Relaxed point defects in Ti4W5TaN10 (Cm)

Each is one defect in a periodic cell, named by the atoms that it adds and removes. Nearby atoms may have rearranged, and its site needn't be the most stable one. Unless it was free, the lattice is the bulk crystal's, which may come from another functional.

One N vacancy (N59Ta6Ti24W30), relaxed in r2SCAN:
119
Lattice="7.4922 2.86 -0.0105 3.7461 10.0099 -0.0053 6.0066 20.0199 18.541" pbc="T T T"
Ti 3.722 4.29 0.012
Ti 7.468 5.72 0.01
Ti 3.718 7.151 0.003
Ti 7.472 8.578 0.004
Ti 7.471 11.443 0.006
Ti 11.214 12.871 0.003
N 4.233 5.722 1.563
N 7.98 7.151 1.558
N 4.234 8.579 1.563
N 7.98 10.01 1.557
N 4.234 11.44 1.566
N 7.98 12.87 1.558
W 2.06 2.86 1.867
W 5.805 4.291 1.862
W 2.061 5.721 1.864
W 5.805 7.151 1.86
W 5.806 10.01 1.862
W 9.552 11.44 1.854
N 2.551 4.29 3.381
N 6.297 5.721 3.377
N 2.552 7.15 3.381
N 6.298 8.58 3.376
N 6.298 11.44 3.377
N 10.044 12.87 3.371
Ti 4.18 5.72 3.681
Ti 7.927 7.151 3.675
Ti 4.18 8.58 3.68
Ti 7.927 10.01 3.675
Ti 4.18 11.44 3.682
Ti 7.927 12.87 3.676
N 4.681 7.15 5.25
N 8.428 8.58 5.244
N 4.681 10.01 5.249
N 8.428 11.44 5.244
N 4.681 12.87 5.25
N 8.428 14.3 5.245
W 9.995 12.87 5.547
W 9.995 15.73 5.548
W 2.503 7.15 5.557
W 6.249 8.58 5.552
W 6.249 11.44 5.553
W 6.249 14.299 5.552
N 3 8.58 7.071
N 6.745 10.01 7.065
N 6.745 12.869 7.066
N 10.491 14.3 7.062
N 6.746 15.729 7.065
N 10.491 17.161 7.061
Ti 4.626 10.01 7.366
Ti 8.374 11.439 7.36
Ti 4.627 12.871 7.366
Ti 8.373 14.299 7.361
Ti 8.373 17.159 7.361
Ti 12.12 18.59 7.354
N 5.126 11.44 8.94
N 8.875 12.869 8.933
N 5.129 14.3 8.938
N 8.875 15.729 8.933
N 8.873 18.589 8.935
N 12.625 20.019 8.926
W 6.695 12.866 9.24
W 10.443 14.3 9.235
W 6.697 15.729 9.237
W 10.442 17.163 9.234
W 6.698 18.588 9.239
W 10.444 20.02 9.231
N 10.934 18.599 10.746
N 10.933 21.441 10.747
N 7.192 14.295 10.764
N 10.94 15.734 10.758
N 7.193 17.158 10.761
N 7.193 20.019 10.764
Ti 5.067 14.301 11.045
Ti 8.814 15.73 11.039
Ti 8.822 18.59 11.044
Ti 12.556 20.019 11.037
Ti 8.822 21.451 11.045
Ti 12.558 22.876 11.034
N 5.586 15.732 12.625
N 9.307 17.158 12.612
N 9.333 20.02 12.645
N 13.077 21.451 12.609
N 9.299 22.883 12.615
N 13.068 24.305 12.606
W 7.149 17.155 12.905
W 10.92 18.611 12.937
W 7.155 20.017 12.905
W 10.919 21.434 12.942
W 10.898 24.31 12.898
W 14.644 25.746 12.892
N 7.696 18.556 14.438
N 7.666 21.464 14.439
N 11.437 22.876 14.44
N 11.468 25.75 14.449
N 15.19 27.18 14.432
W 13.03 21.448 14.747
W 9.28 20.021 14.779
W 9.298 22.868 14.767
W 13.04 24.31 14.763
W 9.285 25.744 14.755
W 13.053 27.183 14.758
N 9.764 21.457 16.31
N 13.519 22.891 16.323
N 9.774 24.297 16.325
N 13.514 25.744 16.309
N 9.776 27.168 16.296
N 13.511 28.596 16.31
Ta 15.132 30.031 16.615
Ta 7.644 21.452 16.696
Ta 11.396 22.871 16.686
Ta 11.39 25.74 16.681
Ta 15.143 27.18 16.678
Ta 11.389 28.598 16.683
N 8.126 22.881 18.233
N 11.871 24.312 18.228
N 11.873 27.169 18.226
N 15.62 28.598 18.219
N 11.875 30.03 18.227
N 15.619 31.462 18.219
